Relaxed surfaces of TaMoTcW2O15 (R3c)

Miller indices refer to the conventional cell with roughly a = 5.2 Å, c = 66.3 Å. A slab's termination, or an adsorbate's site, needn't be the most stable one. Unless it was free, the lattice is the bulk crystal's, which may come from another functional.

A (10-14) slab (6 Mo, 90 O, 6 Ta, 6 Tc and 12 W atoms), relaxed in r2SCAN with the first 40 atoms held:
120
Lattice="5.2568 0 0 0 23.0673 0 0 0 27.4614" pbc="T T F"
O 1.134 7.775 11.842
O 4.123 19.309 11.842
W 2.628 9.242 11.896
W 2.628 20.775 11.896
O 2.961 3.223 11.992
O 2.296 14.757 11.992
O 4.146 10.152 12.062
O 1.111 21.686 12.062
Ta 0 0.246 12.777
O 4.885 5.74 12.842
O 1.523 10.34 12.752
Ta 0 11.78 12.777
O 0.371 17.274 12.842
O 3.733 21.874 12.752
O 1.542 1.283 12.984
O 3.715 12.817 12.984
O 4.077 1.448 13.588
O 1.18 12.982 13.588
Tc 2.628 2.734 13.671
O 2.996 8.289 13.725
Tc 2.628 14.267 13.671
O 2.26 19.823 13.725
O 1.17 3.736 13.872
O 4.086 15.27 13.872
O 3.754 3.888 14.428
O 1.503 15.422 14.428
W 0 5.333 14.535
W 0 16.867 14.535
O 4.844 10.847 14.608
O 0.413 22.38 14.608
O 1.508 6.258 14.741
O 3.749 17.792 14.741
O 2.267 1.943 15.404
O 4.12 6.427 15.362
Mo 2.628 7.894 15.41
O 2.99 13.477 15.404
O 1.136 17.961 15.362
Mo 2.628 19.428 15.41
O 1.127 8.806 15.619
O 4.13 20.339 15.619
O 5.096 7.159 6.423
O 0.161 18.692 6.423
O 1.646 9.13 7.39
O 3.611 20.664 7.39
O 0.397 2.086 7.734
W 0.153 8.191 7.732
O 4.86 13.619 7.734
W 5.104 19.724 7.732
O 4.115 9.426 7.842
O 1.142 20.96 7.842
O 4.116 0.137 8.41
O 1.141 11.671 8.41
O 2.227 4.497 8.467
O 3.03 16.031 8.467
Ta 2.571 10.578 8.573
Ta 2.686 22.112 8.573
O 1.458 0.264 9.128
O 3.799 11.798 9.128
Tc 5.245 1.657 9.298
O 0.303 7.245 9.295
Tc 0.012 13.191 9.298
O 4.954 18.779 9.295
O 3.733 2.551 9.532
O 1.524 14.084 9.532
W 2.612 4.16 10.093
W 2.645 15.694 10.093
O 1.062 2.741 10.176
O 2.155 9.641 10.166
O 4.195 14.274 10.176
O 3.102 21.175 10.166
O 4.126 5.157 10.324
O 1.131 16.691 10.324
O 1.443 5.326 10.906
O 3.814 16.86 10.906
O 4.906 0.619 10.961
O 0.351 12.152 10.961
Mo 5.228 6.608 11.143
Mo 0.029 18.142 11.143
O 3.751 7.633 11.243
O 1.506 19.167 11.243
O 3.747 9.014 16.205
O 1.51 20.548 16.205
O 0.388 4.51 16.331
W 0.007 10.401 16.285
O 4.869 16.043 16.331
W 5.25 21.935 16.285
O 1.591 11.216 16.389
O 3.666 22.75 16.389
O 4.329 2.375 17.066
O 0.928 13.908 17.066
O 1.002 0.056 17.172
O 2.153 7.043 17.189
O 4.255 11.589 17.172
O 3.104 18.577 17.189
Ta 2.657 1.16 17.323
Ta 2.6 12.693 17.323
Tc 0.031 3.564 17.906
Tc 5.226 15.098 17.906
O 1.574 2.707 17.979
O 3.797 5.03 17.982
O 3.683 14.241 17.979
O 1.46 16.564 17.982
O 0.257 9.389 18.069
O 4.999 20.922 18.069
W 2.638 6.193 18.649
W 2.618 17.727 18.649
O 3.251 0.673 18.887
O 2.006 12.207 18.887
O 1.284 5.13 18.976
O 3.973 16.664 18.976
O 4.715 3.359 19.474
O 4.143 7.138 19.518
O 0.542 14.892 19.474
O 1.114 18.671 19.518
Mo 0.162 8.444 19.594
Mo 5.095 19.978 19.594
O 1.717 7.599 19.868
O 3.54 19.132 19.868
O 5.122 9.452 20.895
O 0.135 20.985 20.895

A (1 0 -1 10) slab (6 Mo, 90 O, 6 Ta, 6 Tc and 12 W atoms), relaxed in r2SCAN with the first 50 atoms held:
120
Lattice="5.2568 0 0 0 26.9358 0 0 0 26.1803" pbc="T T F"
O 2.267 9.089 11.107
O 0.361 22.557 11.107
O 0.371 0.94 11.208
O 2.26 3.637 11.211
O 0.413 6.343 11.212
O 0.333 11.751 11.225
O 2.257 14.408 11.208
O 0.368 17.105 11.211
O 2.216 19.811 11.212
O 2.296 25.219 11.225
O 3.749 2.049 12.834
O 4.13 4.743 12.834
O 3.739 7.421 12.793
O 4.17 10.241 12.796
O 3.799 12.849 12.835
O 4.136 15.517 12.834
O 3.755 18.211 12.834
O 4.146 20.889 12.793
O 3.715 23.709 12.796
O 4.086 26.317 12.835
W 0 1.107 12.942
Mo 2.628 3.813 12.933
W 0 6.506 12.933
Ta 2.628 9.193 12.938
W 2.628 14.575 12.942
Mo 0 17.281 12.933
W 2.628 19.974 12.933
Ta 0 22.661 12.938
Tc 0 11.836 12.972
Tc 2.628 25.304 12.972
O 1.448 10.593 13.313
O 1.125 13.174 13.311
O 1.18 24.061 13.313
O 1.503 26.642 13.311
O 1.136 2.411 13.366
O 1.495 5.103 13.36
O 1.105 7.824 13.384
O 1.492 15.879 13.366
O 1.134 18.57 13.36
O 1.523 21.292 13.384
O 4.895 11.654 14.868
O 2.99 25.122 14.868
O 4.924 0.848 14.986
O 3 3.504 14.969
O 4.889 6.202 14.973
O 3.041 8.908 14.973
O 2.961 14.316 14.986
O 4.885 16.972 14.969
O 2.996 19.67 14.973
O 4.844 22.376 14.973
O 2.581 3.845 7.185
O 0.047 17.313 7.185
O 2.657 9.357 7.574
O 5.228 22.825 7.574
O 5.188 12.087 7.791
O 2.697 25.555 7.791
O 5.2 0.402 7.927
O 2.686 13.87 7.927
W 2.266 3.876 8.842
O 0.77 4.964 8.799
W 0.362 17.344 8.842
O 1.858 18.432 8.799
O 1.205 7.567 8.862
O 1.423 21.035 8.862
O 1.273 2.313 9.128
Tc 2.158 9.067 9.136
O 1.356 15.781 9.128
Tc 0.47 22.534 9.136
O 3.854 2.612 9.167
O 4.032 16.079 9.167
Mo 4.976 1.27 9.342
O 0.71 10.103 9.289
Mo 2.909 14.738 9.342
O 1.919 23.571 9.289
O 3.449 5.281 9.4
O 3.84 7.954 9.391
W 4.763 11.731 9.401
O 4.437 18.749 9.4
O 4.045 21.422 9.391
W 3.123 25.199 9.401
Ta 4.935 6.446 9.486
O 3.262 10.825 9.488
Ta 2.95 19.914 9.486
O 4.623 24.293 9.488
O 4.246 13.426 9.949
O 3.64 26.894 9.949
O 1.096 7.668 16.503
O 1.533 21.136 16.503
O 1.231 2.17 16.574
W 2.591 3.396 16.641
W 2.482 8.797 16.642
O 1.495 12.831 16.613
O 1.397 15.638 16.574
W 0.037 16.864 16.641
W 0.146 22.265 16.642
O 1.134 26.299 16.613
Ta 5.103 11.453 16.671
Ta 2.782 24.921 16.671
O 1.119 4.735 16.77
O 1.509 18.203 16.77
Tc 5.227 0.65 16.881
Tc 2.658 14.118 16.881
Mo 5.123 6.033 16.994
Mo 2.763 19.501 16.994
O 1.212 10.218 17.132
O 3.728 10.346 17.146
O 1.416 23.686 17.132
O 4.157 23.814 17.146
O 3.816 2.243 17.196
O 4.138 13.069 17.221
O 4.069 15.711 17.196
O 3.747 26.537 17.221
O 3.651 4.91 17.255
O 4.235 18.378 17.255
O 3.626 7.675 17.356
O 4.259 21.143 17.356
O 0.337 0.948 18.496
O 2.292 14.416 18.496
O 0.27 6.41 18.585
O 2.358 19.878 18.585

A (0001) slab (4 Mo, 60 O, 4 Ta, 4 Tc and 8 W atoms), relaxed in r2SCAN with the first 54 atoms held:
80
Lattice="5.2568 0 0 0 9.1051 0 0 0 37.1543" pbc="T T F"
O 3.765 0.432 11.787
O 1.12 1.076 11.787
O 3 3.044 11.787
O 1.136 4.985 11.787
O 3.749 5.628 11.787
O 0.371 7.597 11.787
Mo 0 0 13.19
Mo 2.628 4.553 13.19
O 4.889 1.522 14.014
O 1.495 3.473 14.014
O 4.13 4.11 14.014
O 2.26 6.074 14.014
O 4.123 8.026 14.014
O 1.502 8.663 14.014
W 0 3.035 15.414
W 2.628 7.588 15.414
O 1.105 1.921 16.249
O 3.739 2.635 16.249
O 0.413 4.549 16.249
O 3.733 6.473 16.249
O 1.111 7.188 16.249
O 3.041 9.102 16.249
Ta 2.628 1.518 17.631
Ta 0 6.07 17.631
O 1.448 0.419 18.577
O 4.17 1.045 18.577
O 2.267 3.089 18.577
O 4.077 4.971 18.577
O 1.542 5.597 18.577
O 4.895 7.642 18.577
Tc 0 0 19.796
Tc 2.628 4.553 19.796
O 0.333 1.491 20.71
O 3.754 3.519 20.71
O 1.17 4.095 20.71
O 2.961 6.044 20.71
O 1.125 8.071 20.71
O 3.799 8.648 20.71
W 0 3.035 22.076
W 2.628 7.588 22.076
O 2.257 0.009 22.914
O 4.12 1.95 22.914
O 1.508 2.593 22.914
O 4.885 4.562 22.914
O 1.492 6.503 22.914
O 4.136 7.146 22.914
Mo 2.628 1.518 24.317
Mo 0 6.07 24.317
O 3.762 0.438 25.141
O 1.127 1.075 25.141
O 2.996 3.039 25.141
O 1.134 4.991 25.141
O 3.755 5.628 25.141
O 0.368 7.592 25.141
O 0.091 3.086 7.208
O 2.555 8.055 7.254
O 2.985 5.462 7.677
Tc 2.723 6.917 8.466
Tc 0.143 3.101 8.874
O 1.758 2.849 9.429
O 2.272 0.3 9.517
O 4.363 1.908 9.527
O 4.866 4.645 9.475
O 1.298 6.62 9.464
O 4.096 7.18 9.527
W 2.608 1.391 10.866
W 0.002 6.089 10.964
W 0.051 0.035 26.377
W 2.427 4.738 26.626
O 4.846 1.606 27.085
O 1.93 6.222 27.278
O 1.318 3.556 27.399
O 1.551 9.052 27.459
O 4.313 8.14 27.599
O 3.905 4.479 27.735
Ta 4.877 3.036 28.542
Ta 3.017 9.091 28.702
O 3.564 1.736 29.222
O 0.512 3.345 29.977
O 2.57 8.195 30.088

A (01-15) slab (6 Mo, 90 O, 6 Ta, 6 Tc and 12 W atoms), relaxed in r2SCAN with the first 55 atoms held:
120
Lattice="5.2568 0 0 2.6284 23.5122 0 0 0 27.8322" pbc="T T F"
O 4.146 2.97 11.431
O 1.458 7.663 11.489
O 4.13 12.352 11.468
O 6.798 17.151 11.534
O 4.136 21.756 11.468
O 2.996 0.495 11.764
O 5.618 5.32 11.753
O 3 9.9 11.759
O 5.669 14.609 11.774
O 2.961 19.314 11.799
O 4.132 7.477 12.035
O 1.523 2.739 12.108
O 1.495 12.146 12.072
O 4.077 16.949 12.126
O 6.749 21.548 12.077
Ta 5.257 3.917 12.935
W 2.628 8.614 12.933
W 5.257 13.33 12.938
Tc 2.628 17.967 12.916
Mo 5.257 22.736 12.938
O 1.12 9.265 13.622
O 3.739 13.991 13.586
O 6.427 18.685 13.644
O 3.755 23.373 13.623
O 3.715 4.66 13.688
O 4.844 2.118 13.929
O 4.889 11.516 13.919
O 2.267 16.341 13.908
O 4.885 20.922 13.913
O 2.296 6.823 13.954
O 3.765 9.057 14.231
O 3.754 18.499 14.189
O 6.391 23.168 14.226
O 1.18 4.458 14.281
O 6.362 13.761 14.262
W 5.257 0.84 15.093
Tc 2.628 5.476 15.07
Mo 5.257 10.245 15.093
Ta 2.628 14.939 15.09
W 5.257 19.635 15.088
O 1.518 1.501 15.74
O 4.086 6.194 15.798
O 1.502 10.883 15.777
O 4.17 15.682 15.843
O 6.765 20.287 15.777
O 2.99 3.851 16.062
O 5.628 8.431 16.068
O 3.041 13.14 16.083
O 5.59 17.845 16.108
O 2.996 22.538 16.073
O 1.503 6.008 16.344
O 4.152 1.27 16.417
O 4.123 10.677 16.381
O 6.705 15.48 16.435
O 4.12 20.079 16.386
O 2.871 5.274 7.226
O 0.289 0.565 7.261
O 4.894 19.849 7.311
O 5.291 9.214 7.444
O 5.731 11.905 7.406
O 3.282 16.231 7.415
O 2.7 13.668 7.487
O 6.861 18.337 8.177
W 5.29 10.626 8.478
W 2.685 15.079 8.553
Tc 5.493 19.138 8.697
Mo 5.161 0.56 8.893
Ta 2.467 5.38 8.9
O 3.719 1.559 9.199
O 0.999 6.501 9.191
O 3.655 11.072 9.165
O 6.339 15.716 9.168
O 3.506 20.079 9.443
O 7.456 22.418 9.513
O 2.114 3.62 9.642
O 4.644 17.764 9.564
O 1.265 10.596 9.832
O 2.113 13.231 9.791
O 1.26 1.132 9.902
O 3.895 6.044 9.882
O 4.78 8.591 9.853
O 3.879 15.146 9.939
O 6.156 20.235 9.893
Tc 5.222 7.177 10.66
Mo 2.6 11.819 10.667
Ta 5.254 16.326 10.727
W 2.71 20.992 10.726
W 2.628 2.298 10.788
W 5.271 6.862 17.117
W 2.632 11.753 17.124
Tc 5.285 16.453 17.101
Ta 2.666 2.392 17.18
Mo 2.729 21.285 17.279
O 6.438 12.667 17.83
O 3.767 7.93 17.901
O 3.768 17.395 17.862
O 6.385 21.879 17.958
O 1.332 3.584 18.081
O 4.804 5.448 18.068
O 2.032 10.209 18.236
O 4.717 15.074 18.32
O 2.045 0.957 18.36
O 2.27 19.683 18.519
O 3.835 21.829 18.453
O 3.661 12.162 18.627
O 3.834 2.983 18.693
O 1.033 7.511 18.714
O 6.314 17.01 18.662
Mo 2.456 8.586 18.902
Ta 5.107 13.373 18.973
W 2.54 18.005 19.01
W 5.604 23.094 19.242
Tc 5.361 3.599 19.392
O 4.439 0.362 19.648
O 0.662 2.38 20.369
O 5.278 4.881 20.46
O 2.913 8.693 20.512
O 5.661 13.396 20.603
O 3.033 17.865 20.634
O 4.994 22.558 20.74

A (01-15) slab (6 Mo, 90 O, 6 Ta, 6 Tc and 12 W atoms), relaxed in r2SCAN with the first 55 atoms held:
120
Lattice="5.2568 0 0 2.6284 23.5122 0 0 0 27.8322" pbc="T T F"
O 4.146 2.97 11.431
O 1.458 7.663 11.489
O 4.13 12.352 11.468
O 6.798 17.151 11.534
O 4.136 21.756 11.468
O 2.996 0.495 11.764
O 5.618 5.32 11.753
O 3 9.9 11.759
O 5.669 14.609 11.774
O 2.961 19.314 11.799
O 4.132 7.477 12.035
O 1.523 2.739 12.108
O 1.495 12.146 12.072
O 4.077 16.949 12.126
O 6.749 21.548 12.077
Ta 5.257 3.917 12.935
W 2.628 8.614 12.933
W 5.257 13.33 12.938
Tc 2.628 17.967 12.916
Mo 5.257 22.736 12.938
O 1.12 9.265 13.622
O 3.739 13.991 13.586
O 6.427 18.685 13.644
O 3.755 23.373 13.623
O 3.715 4.66 13.688
O 4.844 2.118 13.929
O 4.889 11.516 13.919
O 2.267 16.341 13.908
O 4.885 20.922 13.913
O 2.296 6.823 13.954
O 3.765 9.057 14.231
O 3.754 18.499 14.189
O 6.391 23.168 14.226
O 1.18 4.458 14.281
O 6.362 13.761 14.262
W 5.257 0.84 15.093
Tc 2.628 5.476 15.07
Mo 5.257 10.245 15.093
Ta 2.628 14.939 15.09
W 5.257 19.635 15.088
O 1.518 1.501 15.74
O 4.086 6.194 15.798
O 1.502 10.883 15.777
O 4.17 15.682 15.843
O 6.765 20.287 15.777
O 2.99 3.851 16.062
O 5.628 8.431 16.068
O 3.041 13.14 16.083
O 5.59 17.845 16.108
O 2.996 22.538 16.073
O 1.503 6.008 16.344
O 4.152 1.27 16.417
O 4.123 10.677 16.381
O 6.705 15.48 16.435
O 4.12 20.079 16.386
O 2.869 5.271 7.225
O 0.288 0.563 7.262
O 4.897 19.848 7.31
O 5.323 9.26 7.427
O 3.286 16.259 7.425
O 5.697 11.975 7.456
O 2.741 13.687 7.475
O 6.865 18.339 8.179
W 5.279 10.655 8.483
W 2.693 15.088 8.547
Tc 5.496 19.139 8.697
Mo 5.161 0.559 8.893
Ta 2.466 5.379 8.901
O 3.719 1.56 9.2
O 0.997 6.496 9.191
O 3.627 11.05 9.165
O 6.338 15.712 9.166
O 3.508 20.081 9.442
O 7.456 22.419 9.514
O 2.114 3.62 9.643
O 4.647 17.767 9.566
O 4.78 8.586 9.846
O 1.238 10.612 9.848
O 2.118 13.237 9.787
O 1.261 1.131 9.901
O 3.894 6.043 9.882
O 3.878 15.15 9.94
O 6.158 20.237 9.894
Tc 5.222 7.18 10.66
Mo 2.596 11.826 10.664
Ta 5.257 16.324 10.724
W 2.711 20.989 10.727
W 2.628 2.297 10.788
W 5.271 6.866 17.12
W 2.631 11.755 17.122
Tc 5.285 16.454 17.1
Ta 2.666 2.39 17.18
Mo 2.731 21.284 17.279
O 6.436 12.663 17.83
O 3.782 7.938 17.913
O 3.766 17.392 17.859
O 6.385 21.878 17.958
O 1.331 3.584 18.08
O 4.799 5.449 18.065
O 2.03 10.204 18.236
O 4.718 15.073 18.322
O 2.045 0.958 18.361
O 2.274 19.684 18.519
O 3.836 21.831 18.452
O 3.659 12.16 18.626
O 3.833 2.983 18.693
O 1.043 7.502 18.712
O 6.321 17.007 18.658
Mo 2.459 8.587 18.905
Ta 5.105 13.372 18.973
W 2.542 18.004 19.01
W 5.606 23.093 19.241
Tc 5.361 3.597 19.392
O 4.441 0.363 19.646
O 0.662 2.38 20.37
O 5.279 4.882 20.456
O 2.906 8.702 20.517
O 5.659 13.395 20.603
O 3.036 17.858 20.634
O 4.999 22.554 20.74

A (1 0 -1 10) slab (6 Mo, 90 O, 6 Ta, 6 Tc and 12 W atoms), relaxed in r2SCAN with the first 50 atoms held:
120
Lattice="5.2568 0 0 0 26.9358 0 0 0 26.0829" pbc="T T F"
O 4.895 6.524 11.11
O 2.99 19.992 11.11
O 4.889 1.072 11.215
O 3.041 3.778 11.216
O 2.961 9.186 11.229
O 4.885 11.843 11.211
O 2.996 14.54 11.215
O 4.844 17.246 11.216
O 4.924 22.654 11.229
O 3 25.311 11.211
O 1.502 2.179 12.837
O 1.111 4.856 12.797
O 1.542 7.676 12.799
O 1.17 10.284 12.839
O 1.508 12.952 12.838
O 1.127 15.647 12.837
O 1.518 18.324 12.797
O 1.087 21.144 12.799
O 1.458 23.752 12.839
O 1.12 26.42 12.838
Mo 0 1.249 12.936
W 2.628 3.941 12.937
Ta 0 6.628 12.942
W 0 12.01 12.945
Mo 2.628 14.717 12.936
W 0 17.409 12.937
Ta 2.628 20.096 12.942
W 2.628 25.478 12.945
Tc 2.628 9.271 12.976
Tc 0 22.739 12.976
O 4.077 8.029 13.316
O 3.754 10.609 13.315
O 3.809 21.496 13.316
O 4.132 24.077 13.315
O 4.123 2.538 13.364
O 3.733 5.259 13.387
O 4.12 13.314 13.369
O 3.762 16.006 13.364
O 4.152 18.727 13.387
O 3.765 26.782 13.369
O 2.267 9.089 14.872
O 0.361 22.557 14.872
O 0.371 0.94 14.973
O 2.26 3.637 14.976
O 0.413 6.343 14.977
O 0.333 11.751 14.99
O 2.257 14.408 14.973
O 0.368 17.105 14.976
O 2.216 19.811 14.977
O 2.296 25.219 14.99
O 0.326 1.024 7.115
O 2.303 14.492 7.115
O 2.196 9.189 7.328
O 0.384 11.886 7.329
O 0.433 22.657 7.328
O 2.244 25.354 7.329
O 0.316 6.577 7.385
O 2.312 20.045 7.385
W 0.015 1.155 8.764
O 3.898 2.434 8.769
W 2.614 14.623 8.764
O 3.987 15.901 8.769
O 3.986 5.145 8.93
O 3.9 18.613 8.93
Tc 5.256 6.66 9.016
O 3.901 7.798 9.016
W 2.561 9.356 8.973
O 3.944 10.502 8.958
Mo 0.069 12.01 8.958
O 3.895 13.197 8.963
Tc 2.629 20.128 9.016
O 3.984 21.266 9.016
W 0.067 22.824 8.973
O 3.941 23.97 8.958
Mo 2.56 25.478 8.958
O 3.99 26.665 8.963
O 1.303 2.462 9.232
O 1.325 15.93 9.232
Ta 2.667 3.871 9.348
O 1.312 5.149 9.328
Ta 5.218 17.339 9.348
O 1.316 18.617 9.328
O 1.312 13.275 9.425
O 1.316 26.743 9.425
O 1.275 7.795 9.505
O 1.266 10.521 9.528
O 1.354 21.263 9.505
O 1.363 23.989 9.528
O 4.233 13.303 16.422
O 3.653 26.771 16.422
W 5.078 0.857 16.608
Ta 2.642 8.976 16.602
W 2.807 14.325 16.608
Ta 5.243 22.444 16.602
Mo 2.509 3.567 16.697
W 0.125 6.327 16.686
O 4.057 10.356 16.656
Mo 0.119 17.035 16.697
W 2.504 19.795 16.686
O 3.828 23.824 16.656
Tc 0.128 11.598 16.818
Tc 2.501 25.065 16.818
O 4.161 5.019 16.931
O 4.104 7.667 16.873
O 3.724 18.487 16.931
O 3.782 21.135 16.873
O 3.96 2.433 17.088
O 3.925 15.901 17.088
O 1.317 2.368 17.164
O 1.433 10.381 17.225
O 1.312 15.836 17.164
O 1.195 23.849 17.225
O 1.547 5.033 17.291
O 1.415 7.633 17.291
O 1.695 13.128 17.277
O 1.081 18.501 17.291
O 1.214 21.1 17.291
O 0.933 26.596 17.277
O 4.947 12.055 18.385
O 2.939 25.523 18.385

A (11-20) slab (8 Mo, 120 O, 8 Ta, 8 Tc and 16 W atoms), relaxed in r2SCAN with the first 60 atoms held:
160
Lattice="9.1051 0 0 3.035 22.2543 0 0 0 25.8204" pbc="T T F"
O 6.124 1.201 11.235
O 3.044 5.538 11.225
O 9.102 10 11.183
O 3.039 18.892 11.228
O 6.044 14.461 11.263
Ta 4.553 0.255 11.596
Tc 7.588 2.42 11.596
W 1.518 4.7 11.596
Mo 4.553 6.941 11.596
W 7.588 9.165 11.596
Ta 10.623 11.382 11.596
Tc 4.553 13.547 11.596
W 7.588 15.827 11.596
Mo 10.623 18.068 11.596
W 4.553 20.292 11.596
O 9.079 3.334 11.929
O 6.074 7.765 11.964
O 3.089 12.328 11.957
O 9.114 16.665 11.967
O 6.067 21.127 12.009
O 6.554 3.334 12.721
O 3.473 7.765 12.73
O 8.663 7.765 12.723
O 5.597 12.328 12.683
O 2.593 16.665 12.716
O 6.503 16.665 12.732
O 3.438 21.127 12.701
O 8.705 21.127 12.707
O 2.578 3.334 12.766
O 9.524 12.328 12.776
O 8.006 1.201 13.044
O 4.08 1.201 13.138
O 1.076 5.538 13.104
O 4.985 5.538 13.088
O 1.921 10 13.119
O 7.188 10 13.114
O 4.095 14.461 13.054
O 8.071 14.461 13.099
O 4.991 18.892 13.091
O 10.181 18.892 13.098
O 4.549 10 13.812
O 1.571 1.201 13.863
O 7.597 5.538 13.853
O 10.596 14.461 13.892
O 7.592 18.892 13.856
Ta 9.105 0.255 14.224
Tc 3.035 2.42 14.224
W 6.07 4.7 14.224
Mo 9.105 6.941 14.224
W 3.035 9.165 14.224
Ta 6.07 11.382 14.224
Tc 9.105 13.547 14.224
W 3.035 15.827 14.224
Mo 6.07 18.068 14.224
W 9.105 20.292 14.224
O 4.526 3.334 14.557
O 1.522 7.765 14.592
O 7.642 12.328 14.586
O 4.562 16.665 14.596
O 10.619 21.127 14.637
O 8.68 7.512 7.391
O 2.677 16.683 7.417
O 8.175 20.984 7.389
O 0.07 0.519 7.691
O 5.174 5.503 7.836
O 6.378 11.368 7.802
O 5.095 18.675 7.799
O 2.649 1.495 7.995
O 2.872 4.094 7.989
O 1.357 9.884 8.125
O 8.586 12.79 8.092
O 4.075 9.626 8.222
O 9.023 15.357 8.215
O 7.779 5.298 8.544
O 2.156 14.216 8.508
O 7.669 18.57 8.546
W 8.637 20.17 8.801
Mo 8.869 6.802 8.894
W 2.986 15.859 8.871
O 10.428 20.716 8.87
Tc 3.093 2.753 8.982
W 6.043 4.669 9.039
O 1.63 7.34 9.034
W 2.508 9.009 9.004
Tc 9.398 13.91 9.002
Mo 5.938 17.914 9.033
O 4.974 3.099 9.058
Ta 5.361 10.842 9.075
O 4.819 16.345 9.052
Ta 11.817 22.027 9.188
O 7.993 7.824 10.024
O 4.853 12.341 10.023
O 7.203 16.561 10.032
O 4.226 21.071 9.977
O 7.257 3.293 10.108
O 4.114 7.709 10.102
O 10.25 12.362 10.084
O 11.109 16.717 10.056
O 7.842 21.075 10.074
O 1.88 3.188 10.208
O 8.537 1.099 10.441
O 3.603 1.284 10.422
O 9.569 5.509 10.417
O 6.452 9.958 10.417
O 5.651 5.521 10.52
O 8.576 14.296 10.537
O 3.572 14.526 10.545
O 5.556 18.827 10.48
O 9.55 18.855 10.48
O 2.539 9.852 10.567
O 7.058 3.169 15.284
O 2.055 3.399 15.275
O 4.039 7.7 15.34
O 8.032 7.728 15.34
O 7.169 16.648 15.3
O 4.057 20.979 15.253
O 10.054 12.226 15.379
O 5.12 12.412 15.399
O 11.086 16.637 15.403
O 7.97 21.085 15.403
O 3.397 14.315 15.613
O 8.733 1.235 15.737
O 6.325 9.948 15.746
O 8.774 14.42 15.712
O 5.631 18.837 15.719
O 3.336 1.214 15.798
O 5.685 5.434 15.789
O 9.591 5.589 15.765
O 2.708 9.944 15.844
O 9.51 18.951 15.796
Ta 10.299 10.9 16.633
Ta 6.879 21.969 16.745
Tc 7.88 2.783 16.819
O 3.302 5.218 16.769
Mo 4.421 6.787 16.788
Tc 4.611 13.88 16.839
O 6.491 14.226 16.763
W 7.561 15.796 16.782
O 3.148 18.467 16.786
W 4.025 20.136 16.817
W 1.469 4.731 16.95
Mo 10.386 17.93 16.926
W 7.119 9.043 17.02
O 8.91 9.589 16.951
O 0.639 3.088 17.312
O 6.151 7.443 17.275
O 9.297 16.425 17.276
O 7.506 4.229 17.605
O 5.592 20.753 17.598
O 7.069 1.663 17.728
O 2.874 21.011 17.695
O 4.166 12.622 17.825
O 4.389 15.221 17.832
O 4.86 0.241 18.019
O 3.578 7.548 18.021
O 6.692 16.63 17.985
O 1.588 11.646 18.129
O 1.16 5.556 18.403
O 6.658 9.857 18.432
O 10.197 18.639 18.43

A (10-14) slab (6 Mo, 90 O, 6 Ta, 6 Tc and 12 W atoms), relaxed in r2SCAN with the first 56 atoms held:
120
Lattice="5.2568 0 0 0 23.0673 0 0 0 29.7026" pbc="T T F"
W 2.628 1.739 11.77
O 2.216 7.253 11.842
W 2.628 13.273 11.77
O 3.041 18.786 11.842
O 4.136 2.664 11.975
O 1.12 14.198 11.975
O 1.492 2.833 12.596
Mo 0 4.3 12.644
O 0.361 9.883 12.638
O 3.765 14.367 12.596
Mo 0 15.834 12.644
O 4.895 21.417 12.638
O 3.755 5.212 12.853
O 1.502 16.745 12.853
O 1.134 5.379 13.468
W 2.628 6.846 13.523
O 4.123 16.913 13.468
W 2.628 18.379 13.523
O 2.961 0.827 13.618
O 2.296 12.361 13.618
O 4.146 7.756 13.688
O 1.111 19.29 13.688
O 1.523 7.944 14.378
Ta 0 9.384 14.403
O 3.733 19.478 14.378
Ta 0 20.917 14.403
O 4.885 3.344 14.468
O 0.371 14.878 14.468
O 3.715 10.421 14.61
O 1.542 21.954 14.61
O 1.18 10.586 15.214
O 4.077 22.119 15.214
Tc 2.628 0.338 15.298
Tc 2.628 11.871 15.298
O 2.996 5.893 15.351
O 2.26 17.427 15.351
O 1.17 1.34 15.498
O 4.086 12.874 15.498
O 3.754 1.492 16.054
O 1.503 13.026 16.054
W 0 2.937 16.162
O 4.844 8.451 16.234
W 0 14.471 16.162
O 0.413 19.984 16.234
O 1.508 3.862 16.367
O 3.749 15.396 16.367
O 4.12 4.031 16.988
Mo 2.628 5.498 17.036
O 2.99 11.081 17.03
O 1.136 15.565 16.988
Mo 2.628 17.032 17.036
O 2.267 22.615 17.03
O 1.127 6.41 17.246
O 4.13 17.943 17.246
O 3.762 6.577 17.86
O 1.495 18.111 17.86
O 5.138 4.809 7.923
O 0.119 16.342 7.923
O 1.682 6.72 8.979
O 3.575 18.253 8.979
W 0.185 5.791 9.269
O 4.858 11.161 9.332
W 5.072 17.325 9.269
O 0.399 22.695 9.332
O 4.142 7.003 9.431
O 1.114 18.536 9.431
O 2.225 2.094 10.137
O 1.149 9.209 10.06
O 3.031 13.627 10.137
O 4.108 20.743 10.06
Ta 2.602 8.172 10.213
Ta 2.655 19.705 10.213
O 0.351 4.806 10.841
O 3.828 9.359 10.782
O 4.906 16.34 10.841
O 1.429 20.892 10.782
Tc 0.028 10.806 10.913
Tc 5.228 22.34 10.913
O 3.697 0.096 11.09
O 1.559 11.63 11.09
O 1.042 0.327 11.778
O 4.214 11.861 11.778
O 0.348 1.959 17.863
O 4.909 13.493 17.863
W 5.25 8.014 17.995
W 0.007 19.547 17.995
O 1.483 8.97 18.229
O 3.774 20.504 18.229
Ta 2.7 10.566 18.709
Ta 2.557 22.1 18.709
O 2.23 4.627 18.826
O 4.076 9.14 18.775
O 3.027 16.161 18.826
O 1.181 20.674 18.775
O 4.177 0.015 19.045
O 1.08 11.549 19.045
O 1.499 0.182 19.633
O 3.758 11.716 19.633
O 4.086 2.744 19.747
O 0.19 7.102 19.672
O 1.171 14.278 19.747
O 5.066 18.636 19.672
Tc 5.153 1.407 19.754
Tc 0.104 12.941 19.754
W 2.155 4.155 20.524
W 3.102 15.689 20.524
O 1.487 2.509 20.58
O 3.769 14.043 20.58
O 2.985 7.241 20.777
O 2.272 18.774 20.777
O 0.86 5.095 21.198
Mo 4.466 6.505 21.18
O 4.397 16.629 21.198
Mo 0.791 18.038 21.18
O 4.906 0.879 21.328
O 0.351 12.412 21.328
O 3.596 4.717 21.509
O 1.661 16.251 21.509
O 4.966 7.281 22.578
O 0.291 18.815 22.578
